Relaxed structures from a DFT study of interstitial H near the interface of Si4O5N2 on Si(001)

They can include metastable forms and reference structures, such as a clean host or a free molecule. Learned potentials proposed many of the starting structures, and made any amorphous part.

A periodic cell (H7N22O54Si154, charge +1), relaxed in r2SCAN:
237
Lattice="11.5491 0 0 0 11.5491 0 -0.5436 -0.5228 28.8671" pbc="T T T"
O 10.907 7.287 0.166
O 0.391 11.347 0.298
O 3.301 11.322 0.322
Si 10.296 11.413 0.488
Si 2.194 3.551 0.646
Si 9.29 3.839 0.559
O 5.148 6.018 0.589
Si 4.569 7.528 0.647
Si 4.944 11.246 0.616
Si 5.195 3.275 0.817
Si 9.459 7.442 0.997
Si 2.267 7.581 1.002
Si 1.842 11.346 1.113
Si 9.552 1.784 1.799
O 5.54 8.062 1.846
Si 9.543 9.575 1.947
Si 5.466 5.227 2.029
Si 1.786 5.52 2.01
Si 5.481 1.45 2.128
Si 1.831 1.822 2.225
Si 9.363 5.509 2.218
Si 5.526 9.657 2.278
Si 1.81 9.414 2.366
Si 7.578 1.716 3.253
Si 11.342 1.855 3.397
Si 11.388 5.549 3.405
Si 7.379 5.599 3.411
Si 7.61 9.646 3.378
Si 3.642 5.553 3.494
Si 11.328 9.449 3.497
Si 3.691 1.72 3.62
Si 3.679 9.56 3.729
Si 7.49 3.644 4.725
Si 7.487 7.606 4.695
Si 7.576 -0.071 4.805
Si 11.365 3.7 4.843
Si 11.331 7.486 4.785
Si 11.347 11.444 4.764
Si 3.693 3.68 4.905
Si 3.689 7.507 4.86
Si 3.629 11.443 5.039
Si 1.71 7.506 6.148
Si 9.394 7.525 6.126
Si 9.467 -0.112 6.184
Si 1.734 3.687 6.214
Si 5.639 3.671 6.207
Si 9.406 3.698 6.154
Si 5.63 7.55 6.176
Si 1.65 11.43 6.231
Si 5.648 11.419 6.203
Si 5.644 5.623 7.547
Si 9.412 5.625 7.532
Si 1.65 9.447 7.477
Si 5.606 9.483 7.539
Si 9.425 9.473 7.5
Si 1.694 1.783 7.582
Si 5.635 1.756 7.576
Si 9.449 1.789 7.56
Si 1.733 5.623 7.569
Si 3.591 9.434 8.789
Si 3.669 1.81 8.869
Si 7.536 1.769 8.942
Si 3.691 5.638 8.905
Si 7.529 5.629 8.943
Si 11.346 5.627 8.919
Si 7.523 9.476 8.911
Si 11.337 9.471 8.896
Si 11.355 1.782 8.955
Si 3.367 -0.167 10.071
Si -0.173 -0.167 10.297
Si 7.608 -0.16 10.304
Si -0.182 3.696 10.292
Si 3.67 3.692 10.266
Si 7.526 3.687 10.277
Si -0.181 7.579 10.27
Si 3.647 7.596 10.258
Si 7.535 7.575 10.284
H 4.738 11.04 10.806
Si 9.437 3.644 11.623
Si 1.759 3.662 11.638
Si 5.596 3.706 11.616
Si 9.464 7.6 11.635
Si 5.585 7.662 11.604
Si 1.723 -0.177 11.73
Si 9.498 -0.16 11.707
Si 1.738 7.549 11.655
Si 5.859 -0.153 11.882
Si 9.482 5.61 12.852
Si 5.53 5.703 12.858
Si 1.752 5.584 12.974
Si 1.742 1.77 13.071
Si 5.547 1.825 13.059
Si 9.451 1.765 13.064
Si 1.816 9.438 13.092
Si 9.466 9.48 13.089
Si 5.653 9.462 13.187
Si 7.515 5.771 14.048
Si -0.215 5.431 14.262
Si 3.689 5.672 14.321
Si 7.495 1.721 14.403
Si -0.138 9.411 14.417
Si -0.183 1.704 14.459
Si 3.655 1.807 14.468
Si 3.715 9.456 14.556
Si 7.599 9.603 14.565
Si 7.33 3.86 15.3
Si -0.117 7.354 15.542
Si 7.543 7.524 15.618
Si -0.178 -0.244 15.823
Si 3.736 -0.106 15.842
Si 3.608 3.811 15.765
Si -0.261 3.608 15.851
Si 3.735 7.463 15.895
Si 7.627 -0.021 16.081
Si 9.071 3.847 16.766
Si 5.624 4.437 16.816
Si 9.5 7.068 16.798
H 1.731 1.666 17.047
Si 5.783 6.79 16.969
Si 1.684 6.875 16.953
Si 1.747 0.167 17.05
Si 1.701 4.367 17.09
Si 5.583 -0.051 17.335
N 9.298 5.413 17.427
Si 9.69 -0.05 17.496
O 8.302 2.745 17.784
O 1.364 7.845 18.243
O 5.362 10.096 18.218
N 5.653 1.334 18.444
O 6.045 3.943 18.357
N 9.78 7.619 18.431
O 10.251 1.11 18.54
O 6.283 6.961 18.522
O 9.476 10.218 18.466
Si 6.904 2.587 18.624
O 1.985 3.695 18.564
Si 9.705 5.991 18.968
Si 1.847 -0.065 19.389
Si 9.388 8.923 19.438
O 11.139 5.426 19.469
N 3.564 -0.116 19.625
O 3.414 8.654 19.57
Si 4.428 9.924 19.567
Si 1.805 8.365 19.707
Si 4.543 1.308 19.813
Si 7.137 7.047 19.905
N 1.048 1.475 19.967
Si 1.927 3.027 20.05
N 7.799 8.65 20.022
Si 10.869 1.315 20.051
O 7.41 2.307 20.123
N 8.483 5.906 20.134
N 1.186 9.981 20.074
N 3.489 2.513 20.584
O 1.356 7.089 20.69
O 7.56 -0.315 20.808
Si 0.445 5.687 20.833
O 10.371 9.015 20.776
O 5.414 9.69 20.823
O 10.598 -0.017 20.915
O 10.146 2.498 20.896
H 6.139 6.819 20.949
O 1.328 4.282 20.987
Si 7.019 9.732 21.081
Si -0.107 10.186 21.199
Si 7.054 1.17 21.251
N 5.373 1.146 21.36
Si 9.011 5.633 21.745
N 10.746 5.858 22.037
H 2.906 0.514 22.1
Si 3.885 1.604 22.092
O 8.618 4.143 22.234
Si 9.257 2.664 22.271
O 8.009 1.634 22.468
O 8.095 6.688 22.562
O 7.324 9.264 22.613
O 0.533 10.372 22.685
Si 7.228 7.81 23.327
O 5.639 7.427 23.368
O 10.192 2.445 23.559
O 3.949 2.046 23.659
Si 10.958 6.156 23.727
H 1.224 4.69 23.758
O 10.801 7.741 24.076
Si 1.007 10.89 24.176
H 7.074 4.369 24.339
N 0.86 5.455 24.312
O 3.223 8.092 24.337
O 2.517 -0.073 24.374
O 9.642 5.528 24.461
O 0.06 0.557 24.644
Si 4.703 7.511 24.687
Si 3.58 1.035 24.924
Si 10.488 1.671 24.944
N 7.834 7.742 24.928
N 0.875 9.483 25.135
N 7.104 4.946 25.168
Si 8.38 6.078 25.321
Si 10.902 8.753 25.346
O 4.915 0.268 25.424
O 4.594 6.025 25.371
O 9.786 9.916 25.425
Si 2.194 8.501 25.546
O 9.202 0.925 25.591
N 5.376 8.616 25.822
O 10.991 2.793 25.98
Si 1.347 5.547 25.967
Si 7.057 8.828 26.038
N 7.27 10.55 26.021
O 3.024 1.944 26.142
Si 5.726 5.142 26.162
O 1.806 7.076 26.217
Si 8.897 11.018 26.231
O 2.473 4.467 26.398
Si 5.933 -0.083 26.653
O 10.872 7.916 26.726
O 2.956 9.376 26.66
N 5.092 3.668 26.789
N 8.865 6.148 26.948
Si 3.399 3.283 27.011
N 0.003 5.257 27.014
Si 4.452 9.099 27.171
O 6.493 1.294 27.302
Si -0.398 3.618 27.35
O 6.285 6.031 27.414
Si 10.454 6.51 27.427
O 7.45 8.379 27.557
O 9.224 11.017 27.826
Si 6.078 2.75 27.917
Si 7.618 6.791 27.944
N 5.099 10.537 27.881
O 0.72 2.825 28.196
O 4.378 7.89 28.226
O 9.893 3.599 28.332
O 7.428 3.449 28.466
H 1.202 7.306 28.517
N 3.188 2.982 28.729

A periodic cell (H7N22O54Si154, charge +1), relaxed in r2SCAN:
237
Lattice="11.5491 0 0 0 11.5491 0 -0.5436 -0.5228 28.8671" pbc="T T T"
O 10.904 7.296 0.166
O 3.299 11.33 0.325
O 0.388 11.356 0.301
Si 10.293 11.422 0.49
Si 2.191 3.561 0.649
Si 9.287 3.85 0.561
O 5.145 6.027 0.59
Si 4.566 7.538 0.649
Si 4.941 11.255 0.618
Si 5.191 3.286 0.818
Si 9.457 7.45 0.998
Si 2.265 7.59 1.004
Si 1.839 11.355 1.115
Si 9.548 1.794 1.799
O 5.537 8.07 1.848
Si 9.542 9.583 1.949
Si 5.464 5.237 2.031
Si 1.783 5.529 2.014
Si 5.479 1.46 2.129
Si 1.83 1.83 2.228
Si 9.366 5.518 2.223
Si 5.525 9.666 2.28
Si 1.809 9.423 2.369
Si 7.575 1.721 3.255
Si 11.338 1.866 3.394
Si 7.38 5.605 3.412
Si 11.392 5.56 3.416
Si 7.609 9.655 3.38
Si 3.639 5.562 3.496
Si 11.327 9.458 3.5
Si 3.692 1.727 3.623
Si 3.678 9.571 3.731
Si 7.49 3.649 4.726
Si 7.491 7.612 4.694
Si 7.571 -0.066 4.811
Si 11.367 3.704 4.848
Si 11.339 7.499 4.797
Si 11.339 11.456 4.76
Si 3.693 3.689 4.907
Si 3.687 7.516 4.86
Si 3.63 11.451 5.044
Si 9.395 7.534 6.129
Si 1.642 -0.089 6.221
Si 9.464 -0.104 6.185
Si 1.737 3.677 6.222
Si 5.639 3.667 6.209
Si 9.407 3.698 6.156
Si 1.72 7.537 6.165
Si 5.63 7.558 6.168
Si 5.646 11.426 6.216
Si 5.66 5.631 7.534
Si 9.415 5.629 7.531
Si 1.651 9.496 7.483
Si 5.604 9.474 7.542
Si 9.423 9.479 7.503
Si 1.712 1.783 7.609
Si 5.62 1.764 7.592
Si 9.447 1.793 7.566
Si 1.721 5.628 7.555
Si 3.592 9.543 8.799
Si 3.673 1.74 8.915
Si 7.532 1.757 8.94
Si 3.699 5.574 8.873
Si 7.535 5.618 8.948
Si 11.346 5.628 8.924
Si 7.52 9.501 8.913
Si 11.336 9.498 8.898
Si 11.355 1.783 8.956
Si 3.391 7.579 10.064
Si -0.182 -0.154 10.313
Si 3.647 -0.176 10.292
Si 7.526 -0.154 10.327
Si -0.183 3.697 10.295
Si 3.671 3.656 10.268
Si 7.525 3.676 10.277
Si -0.173 7.592 10.257
Si 7.611 7.579 10.264
H 4.705 8.1 10.828
Si 9.434 3.647 11.625
Si 1.758 3.654 11.64
Si 5.595 3.662 11.617
Si 1.754 -0.162 11.691
Si 5.568 -0.167 11.664
Si 9.456 -0.146 11.692
Si 1.705 7.562 11.697
Si 9.502 7.615 11.652
Si 5.871 7.652 11.83
Si 9.477 5.616 12.85
Si 5.493 5.643 12.876
Si 5.557 1.752 13.03
Si 1.74 5.573 12.977
Si 1.741 1.758 13.072
Si 9.442 1.768 13.067
Si 1.817 9.483 13.094
Si 9.467 9.511 13.092
Si 5.663 9.583 13.201
Si 7.509 5.8 14.049
Si -0.227 5.44 14.27
Si 3.662 5.683 14.342
Si 7.479 1.736 14.392
Si 3.668 1.816 14.45
Si -0.137 9.428 14.419
Si -0.187 1.712 14.455
Si 3.717 9.465 14.557
Si 7.604 9.659 14.576
Si 7.319 3.875 15.293
Si -0.127 7.369 15.541
Si 7.527 7.564 15.612
Si -0.18 -0.229 15.828
Si 3.734 -0.089 15.839
Si 3.603 3.809 15.768
Si -0.269 3.615 15.852
Si 3.727 7.483 15.903
Si 7.634 0.02 16.095
Si 9.063 3.87 16.759
Si 5.616 4.457 16.814
Si 9.486 7.091 16.793
H 1.731 1.681 17.048
Si 5.776 6.81 16.968
Si 1.673 6.886 16.954
Si 1.746 0.182 17.05
Si 1.694 4.377 17.09
Si 5.581 -0.031 17.335
N 9.288 5.435 17.422
Si 9.687 -0.027 17.501
O 8.291 2.766 17.773
O 1.357 7.858 18.244
O 5.361 10.116 18.221
N 5.644 1.356 18.443
O 6.04 3.964 18.355
N 9.769 7.641 18.425
O 10.247 1.134 18.544
O 6.279 6.981 18.52
O 9.47 10.241 18.472
Si 6.897 2.607 18.621
O 1.979 3.71 18.565
Si 9.699 6.012 18.962
Si 1.843 -0.049 19.389
Si 9.381 8.943 19.437
O 11.134 5.449 19.465
N 3.56 -0.098 19.626
O 3.409 8.672 19.566
Si 4.424 9.943 19.567
Si 1.801 8.381 19.706
Si 4.537 1.328 19.813
Si 7.132 7.064 19.904
N 1.045 1.491 19.97
N 7.793 8.668 20.024
Si 10.867 1.332 20.054
O 7.409 2.322 20.118
Si 1.921 3.043 20.051
N 8.479 5.925 20.132
N 1.181 9.997 20.073
N 3.483 2.532 20.587
O 1.353 7.106 20.69
O 7.555 -0.298 20.809
Si 0.44 5.706 20.831
O 10.367 9.03 20.774
O 5.408 9.707 20.825
O 10.594 -0.001 20.917
O 10.145 2.515 20.901
H 6.133 6.834 20.946
O 1.32 4.299 20.985
Si 7.013 9.749 21.083
Si 7.051 1.188 21.248
Si -0.111 10.201 21.199
N 5.37 1.166 21.359
Si 9.006 5.65 21.743
N 10.741 5.874 22.035
H 2.905 0.528 22.101
Si 3.882 1.62 22.093
O 8.613 4.161 22.233
Si 9.252 2.682 22.273
O 8.003 1.653 22.466
O 8.09 6.705 22.56
O 7.318 9.281 22.615
O 0.529 10.384 22.684
Si 7.224 7.825 23.328
O 5.635 7.44 23.369
O 10.184 2.461 23.563
O 3.946 2.06 23.661
Si 10.954 6.169 23.726
H 1.225 4.708 23.754
O 10.798 7.754 24.076
Si 1.003 10.902 24.176
H 7.066 4.386 24.336
N 0.855 5.467 24.312
O 3.219 8.104 24.338
O 2.513 -0.06 24.375
O 9.638 5.542 24.46
O 0.054 0.57 24.641
Si 4.699 7.522 24.688
Si 3.576 1.047 24.925
Si 10.483 1.683 24.945
N 7.83 7.755 24.928
N 0.871 9.496 25.136
N 7.1 4.959 25.168
Si 8.376 6.091 25.321
Si 10.899 8.765 25.347
O 4.911 0.28 25.426
O 4.59 6.036 25.37
O 9.782 9.928 25.426
Si 2.19 8.512 25.547
O 9.199 0.937 25.595
N 5.372 8.627 25.824
O 10.99 2.802 25.982
Si 1.342 5.559 25.967
Si 7.053 8.84 26.04
N 7.267 10.562 26.024
O 3.02 1.956 26.143
Si 5.722 5.153 26.162
O 1.801 7.087 26.218
Si 8.894 11.029 26.233
O 2.469 4.479 26.399
Si 5.929 -0.072 26.655
O 10.868 7.927 26.726
O 2.952 9.387 26.662
N 5.088 3.68 26.791
N 8.86 6.159 26.948
Si 3.395 3.295 27.013
N -0.001 5.268 27.014
Si 4.449 9.11 27.173
O 6.49 1.306 27.304
Si -0.401 3.629 27.351
O 6.281 6.042 27.415
Si 10.449 6.52 27.427
O 7.446 8.39 27.559
O 9.222 11.025 27.828
Si 6.074 2.762 27.919
Si 7.614 6.801 27.945
N 5.096 10.548 27.883
O 0.715 2.836 28.2
O 4.375 7.901 28.228
O 9.887 3.609 28.331
O 7.423 3.463 28.471
H 1.197 7.316 28.52
N 3.185 2.993 28.731

A periodic cell (H7N22O54Si154, charge +1), relaxed in r2SCAN:
237
Lattice="11.5491 0 0 0 11.5491 0 -0.5436 -0.5228 28.8671" pbc="T T T"
O 10.907 7.282 0.164
O 0.391 11.338 0.296
O 3.301 11.314 0.324
Si 10.297 11.407 0.487
Si 2.191 3.545 0.643
Si 9.291 3.83 0.554
O 5.146 6.012 0.587
Si 4.569 7.523 0.647
Si 4.944 11.241 0.615
Si 5.193 3.268 0.813
Si 9.46 7.435 0.996
Si 2.267 7.574 1.001
Si 1.841 11.339 1.112
Si 9.555 1.776 1.799
O 5.541 8.055 1.845
Si 9.546 9.569 1.947
Si 5.468 5.218 2.025
Si 1.785 5.511 2.007
Si 5.483 1.444 2.127
Si 1.83 1.815 2.223
Si 9.369 5.497 2.212
Si 5.529 9.65 2.276
Si 1.811 9.407 2.366
Si 7.58 1.708 3.251
Si 11.345 1.846 3.399
Si 11.392 5.533 3.405
Si 7.386 5.583 3.402
Si 7.612 9.641 3.377
Si 3.641 5.54 3.489
Si 11.331 9.443 3.5
Si 3.692 1.713 3.617
Si 3.681 9.552 3.726
Si 7.493 3.634 4.724
Si 7.505 7.591 4.678
Si 7.581 -0.077 4.808
Si 11.369 3.687 4.849
Si 11.328 7.473 4.778
Si 11.352 11.436 4.772
Si 3.691 3.671 4.906
Si 3.691 7.494 4.85
Si 3.633 11.435 5.035
Si 1.709 7.48 6.136
Si 5.645 7.513 6.146
Si 9.399 7.52 6.129
Si 1.737 3.662 6.225
Si 5.638 3.656 6.204
Si 9.408 3.692 6.155
Si 1.664 11.428 6.238
Si 5.647 11.424 6.203
Si 9.471 11.436 6.188
Si 5.65 5.607 7.545
Si 9.412 5.619 7.534
Si 1.637 9.43 7.46
Si 5.671 9.453 7.491
Si 9.44 9.472 7.503
Si 1.702 1.766 7.613
Si 5.634 1.755 7.592
Si 9.448 1.788 7.564
Si 1.729 5.606 7.57
Si 3.64 9.178 8.633
Si 3.673 1.825 8.898
Si 7.537 1.764 8.946
Si 3.691 5.615 8.897
Si 7.53 5.623 8.948
Si 11.343 5.624 8.924
Si 7.541 9.477 8.919
Si 11.346 9.473 8.913
Si 11.35 1.784 8.963
H 3.516 10.478 9.528
Si -0.184 -0.157 10.307
Si 7.531 -0.157 10.312
Si -0.186 3.698 10.302
Si 3.677 3.706 10.285
Si 7.518 3.683 10.283
Si 3.655 7.536 10.284
Si -0.187 7.576 10.275
Si 7.532 7.571 10.284
Si 3.655 0.154 10.527
Si 9.429 3.647 11.63
Si 5.598 3.699 11.642
Si 9.456 7.605 11.64
Si 5.591 7.667 11.618
Si 9.453 -0.157 11.694
Si 5.622 -0.145 11.724
Si 1.754 3.675 11.65
Si 1.725 7.567 11.663
Si 1.696 -0.138 11.764
Si 9.473 5.615 12.857
Si 5.529 5.706 12.866
Si 1.745 5.599 12.983
Si 1.721 1.799 13.112
Si 5.565 1.792 13.058
Si 9.435 1.765 13.067
Si 1.802 9.461 13.103
Si 5.606 9.517 13.139
Si 9.442 9.493 13.085
Si 7.51 5.786 14.059
Si -0.226 5.443 14.268
Si 3.685 5.683 14.326
Si 7.485 1.736 14.412
Si -0.163 9.423 14.414
Si -0.21 1.721 14.478
Si 3.665 1.822 14.467
Si 7.554 9.63 14.533
Si 3.705 9.465 14.555
Si 7.32 3.872 15.305
Si -0.136 7.368 15.545
Si 7.521 7.556 15.61
Si -0.192 -0.236 15.828
Si 3.726 -0.094 15.841
Si 3.602 3.82 15.769
Si -0.278 3.626 15.864
Si 3.724 7.477 15.896
Si 7.615 -0.01 16.078
Si 9.055 3.868 16.772
Si 5.615 4.452 16.821
Si 9.477 7.093 16.797
Si 1.737 0.176 17.048
H 1.716 1.675 17.045
Si 5.772 6.805 16.969
Si 1.671 6.886 16.95
Si 1.692 4.379 17.09
Si 5.573 -0.04 17.335
N 9.276 5.438 17.425
Si 9.674 -0.04 17.498
O 8.292 2.763 17.791
O 1.354 7.856 18.242
O 5.355 10.108 18.222
N 5.642 1.346 18.445
O 6.034 3.957 18.363
N 9.768 7.639 18.431
O 10.239 1.121 18.54
O 6.275 6.977 18.522
O 9.456 10.235 18.477
Si 6.893 2.6 18.627
O 1.978 3.706 18.564
Si 9.695 6.01 18.964
Si 1.837 -0.055 19.386
Si 9.374 8.937 19.443
O 11.129 5.442 19.463
N 3.554 -0.106 19.626
O 3.405 8.665 19.57
Si 4.419 9.935 19.569
Si 1.796 8.375 19.705
Si 4.533 1.319 19.812
Si 7.127 7.056 19.906
Si 10.86 1.324 20.049
N 1.038 1.486 19.965
Si 1.917 3.036 20.048
N 7.787 8.659 20.03
O 7.398 2.316 20.127
N 8.476 5.918 20.134
N 1.175 9.991 20.072
N 3.478 2.523 20.586
O 1.347 7.099 20.688
O 7.549 -0.307 20.816
Si 0.437 5.698 20.828
O 10.36 9.025 20.779
O 5.401 9.7 20.828
O 10.592 -0.006 20.919
O 10.136 2.506 20.896
H 6.129 6.823 20.949
O 1.317 4.292 20.984
Si 7.006 9.741 21.087
Si -0.115 10.195 21.198
Si 7.042 1.179 21.253
N 5.361 1.154 21.361
Si 9.004 5.64 21.742
N 10.739 5.864 22.035
H 2.892 0.524 22.1
Si 3.873 1.611 22.092
O 8.611 4.151 22.235
Si 9.247 2.671 22.27
O 7.996 1.645 22.47
O 8.091 6.694 22.564
O 7.311 9.271 22.62
O 0.528 10.372 22.684
Si 7.223 7.813 23.328
O 5.635 7.424 23.37
O 10.183 2.445 23.557
O 3.942 2.048 23.661
H 1.233 4.704 23.747
Si 10.954 6.156 23.724
O 10.797 7.741 24.075
Si 1.003 10.888 24.174
H 7.068 4.373 24.334
N 0.856 5.455 24.31
O 3.22 8.09 24.338
O 2.514 -0.075 24.374
O 9.64 5.528 24.462
O 0.055 0.556 24.64
Si 4.699 7.508 24.687
Si 3.576 1.033 24.922
Si 10.484 1.669 24.939
N 7.83 7.742 24.929
N 0.872 9.482 25.135
N 7.102 4.945 25.167
Si 8.377 6.078 25.32
Si 10.899 8.752 25.346
O 4.911 0.265 25.422
O 4.59 6.023 25.372
O 9.784 9.914 25.425
Si 2.19 8.499 25.546
O 9.2 0.925 25.593
N 5.373 8.613 25.823
O 10.993 2.79 25.974
Si 1.344 5.545 25.964
Si 7.054 8.826 26.039
N 7.268 10.547 26.022
O 3.021 1.94 26.143
Si 5.724 5.14 26.161
O 1.803 7.073 26.218
Si 8.895 11.017 26.231
O 2.47 4.464 26.396
Si 5.93 -0.086 26.65
O 10.869 7.913 26.725
O 2.952 9.373 26.662
N 5.09 3.665 26.788
N 8.862 6.146 26.947
Si 3.396 3.28 27.009
N 0.001 5.254 27.012
Si 4.449 9.096 27.171
O 6.492 1.291 27.299
Si -0.399 3.614 27.344
O 6.282 6.027 27.416
Si 10.451 6.506 27.424
O 7.446 8.376 27.559
O 9.222 11.013 27.826
Si 6.075 2.746 27.914
Si 7.615 6.788 27.944
N 5.097 10.534 27.88
O 0.717 2.821 28.193
O 4.376 7.888 28.227
O 9.889 3.588 28.322
O 7.425 3.443 28.469
H 1.201 7.302 28.517
N 3.186 2.977 28.728

A periodic cell (H7N22O54Si154, charge +1), relaxed in r2SCAN:
237
Lattice="11.5491 0 0 0 11.5491 0 -0.5436 -0.5228 28.8671" pbc="T T T"
O 10.913 7.298 0.163
O 3.303 11.329 0.314
O 0.395 11.355 0.292
Si 10.301 11.424 0.484
Si 2.196 3.563 0.642
Si 9.297 3.851 0.558
O 5.149 6.029 0.583
Si 4.571 7.54 0.641
Si 4.946 11.256 0.609
Si 5.195 3.287 0.812
Si 9.466 7.452 0.994
Si 2.27 7.593 0.997
Si 1.845 11.356 1.107
Si 9.559 1.795 1.796
O 5.541 8.072 1.841
Si 9.548 9.586 1.944
Si 5.468 5.238 2.024
Si 1.789 5.532 2.006
Si 5.479 1.46 2.12
Si 1.836 1.832 2.218
Si 9.374 5.521 2.219
Si 5.528 9.668 2.272
Si 1.816 9.426 2.363
Si 7.575 1.726 3.237
Si 11.351 1.864 3.395
Si 7.383 5.608 3.403
Si 11.4 5.562 3.412
Si 7.612 9.658 3.371
Si 3.644 5.564 3.49
Si 11.334 9.462 3.496
Si 3.693 1.728 3.616
Si 3.683 9.573 3.726
Si 7.484 3.649 4.712
Si 7.485 7.615 4.683
Si 7.565 -0.055 4.792
Si 11.375 3.707 4.844
Si 11.348 7.504 4.792
Si 11.359 11.453 4.766
Si 3.694 3.69 4.899
Si 3.695 7.517 4.856
Si 3.634 11.453 5.038
Si 9.403 3.691 6.134
Si 9.395 7.537 6.108
Si 1.661 -0.107 6.241
Si 9.46 -0.082 6.157
Si 1.743 3.682 6.223
Si 5.637 3.671 6.2
Si 1.728 7.538 6.163
Si 5.632 7.56 6.171
Si 5.649 11.432 6.207
Si 5.641 5.627 7.533
Si 9.384 5.623 7.499
Si 1.706 9.473 7.515
Si 5.603 9.486 7.537
Si 9.395 9.501 7.455
Si 1.724 1.784 7.606
Si 5.624 1.77 7.582
Si 9.449 1.797 7.561
Si 1.75 5.637 7.554
Si 11.316 9.553 8.826
Si 3.68 1.756 8.912
Si 7.532 1.764 8.934
Si 11.365 1.78 8.949
Si 3.696 5.622 8.906
Si 7.521 5.625 8.938
Si 11.335 5.573 8.863
Si 3.638 9.515 8.867
Si 7.521 9.503 8.899
Si 11.05 7.59 10.033
Si 3.727 7.599 10.225
Si -0.18 -0.155 10.318
Si 3.668 -0.157 10.284
Si 7.521 -0.151 10.315
Si -0.182 3.688 10.301
Si 3.694 3.675 10.258
Si 7.519 3.683 10.271
Si 7.508 7.586 10.258
H 0.766 7.785 10.989
Si 1.779 3.649 11.624
Si 9.43 3.643 11.618
Si 5.602 3.688 11.632
Si 5.605 7.668 11.631
Si 1.774 -0.167 11.682
Si 5.571 -0.15 11.667
Si 9.451 -0.142 11.681
Si 9.393 7.611 11.659
Si 2.064 7.555 11.881
Si 9.489 5.606 12.847
Si 5.553 5.695 12.856
Si 5.57 1.767 13.025
Si 1.773 5.528 13.017
Si 1.749 1.756 13.066
Si 9.446 1.767 13.065
Si 5.636 9.542 13.125
Si 9.463 9.517 13.081
Si 1.855 9.526 13.159
Si 7.528 5.781 14.058
Si -0.217 5.447 14.271
Si 3.729 5.675 14.342
Si -0.18 1.714 14.448
Si 7.486 1.731 14.392
Si 3.682 1.821 14.444
Si -0.141 9.421 14.415
Si 7.575 9.637 14.532
Si 3.764 9.489 14.584
Si 7.34 3.864 15.299
Si -0.115 7.37 15.546
Si 7.539 7.558 15.601
Si -0.173 -0.23 15.82
Si 3.626 3.807 15.773
Si 3.754 -0.069 15.852
Si -0.256 3.615 15.851
Si 3.747 7.483 15.9
Si 7.634 -0.001 16.073
Si 9.076 3.865 16.766
Si 5.64 4.451 16.82
Si 9.493 7.092 16.791
Si 1.754 0.18 17.046
H 1.724 1.679 17.042
Si 5.794 6.805 16.965
Si 1.692 6.888 16.95
Si 1.712 4.379 17.084
Si 5.598 -0.026 17.339
N 9.299 5.436 17.419
Si 9.693 -0.034 17.491
O 8.315 2.765 17.792
O 1.372 7.859 18.24
O 5.374 10.118 18.219
O 6.061 3.964 18.363
N 9.78 7.641 18.424
O 10.261 1.126 18.534
N 5.667 1.356 18.45
O 6.296 6.981 18.516
O 9.477 10.238 18.467
Si 6.917 2.607 18.631
O 1.992 3.71 18.56
Si 9.711 6.012 18.96
Si 1.855 -0.048 19.385
Si 9.391 8.942 19.435
O 11.146 5.449 19.461
N 3.572 -0.096 19.623
O 3.422 8.673 19.563
Si 4.437 9.944 19.565
Si 1.814 8.382 19.703
Si 4.552 1.328 19.814
Si 7.145 7.064 19.902
Si 10.877 1.33 20.046
N 1.055 1.492 19.964
Si 1.933 3.043 20.047
N 7.804 8.668 20.024
O 7.42 2.326 20.131
N 8.492 5.924 20.129
N 1.194 9.997 20.07
N 3.495 2.532 20.584
O 1.364 7.106 20.686
O 7.565 -0.298 20.811
Si 0.452 5.706 20.827
O 10.379 9.03 20.771
O 5.419 9.707 20.824
O 10.605 -0.001 20.911
O 10.153 2.512 20.893
H 6.144 6.832 20.942
O 1.332 4.3 20.981
Si 7.024 9.749 21.082
Si -0.1 10.202 21.194
Si 7.061 1.187 21.255
N 5.38 1.165 21.363
Si 9.018 5.648 21.74
N 10.753 5.874 22.032
H 2.912 0.531 22.097
Si 3.89 1.622 22.092
O 8.626 4.159 22.23
Si 9.265 2.679 22.268
O 8.017 1.65 22.471
O 8.101 6.703 22.557
O 7.328 9.28 22.614
O 0.54 10.386 22.68
Si 7.234 7.823 23.324
O 5.646 7.438 23.364
O 10.201 2.46 23.555
O 3.952 2.063 23.659
Si 10.964 6.17 23.722
H 1.234 4.707 23.751
O 10.806 7.754 24.071
Si 1.013 10.902 24.172
H 7.078 4.384 24.334
N 0.865 5.468 24.308
O 3.229 8.102 24.333
O 2.524 -0.06 24.371
O 9.648 5.541 24.457
O 0.066 0.569 24.64
Si 4.709 7.521 24.683
Si 3.585 1.048 24.922
Si 10.494 1.683 24.939
N 7.84 7.755 24.924
N 0.881 9.495 25.131
N 7.111 4.958 25.165
Si 8.386 6.09 25.318
Si 10.908 8.766 25.343
O 4.921 0.282 25.42
O 4.6 6.036 25.367
O 9.792 9.928 25.422
Si 2.2 8.512 25.541
O 9.208 0.938 25.586
N 5.382 8.627 25.818
O 10.997 2.805 25.975
Si 1.352 5.559 25.962
Si 7.063 8.84 26.034
N 7.276 10.562 26.018
O 3.029 1.955 26.14
Si 5.732 5.153 26.159
O 1.812 7.087 26.214
Si 8.903 11.031 26.227
O 2.478 4.478 26.392
Si 5.939 -0.071 26.649
O 10.878 7.928 26.721
O 2.962 9.388 26.654
N 5.098 3.68 26.787
N 8.87 6.161 26.944
Si 3.403 3.296 27.007
N 0.009 5.269 27.01
Si 4.458 9.11 27.166
O 6.499 1.306 27.3
Si -0.395 3.631 27.345
O 6.291 6.042 27.412
Si 10.459 6.522 27.423
O 7.455 8.391 27.554
O 9.228 11.03 27.822
Si 6.082 2.761 27.916
Si 7.623 6.802 27.941
N 5.104 10.548 27.876
O 0.719 2.836 28.195
O 4.383 7.901 28.221
O 9.893 3.612 28.324
O 7.43 3.46 28.473
H 1.203 7.321 28.513
N 3.189 2.997 28.724
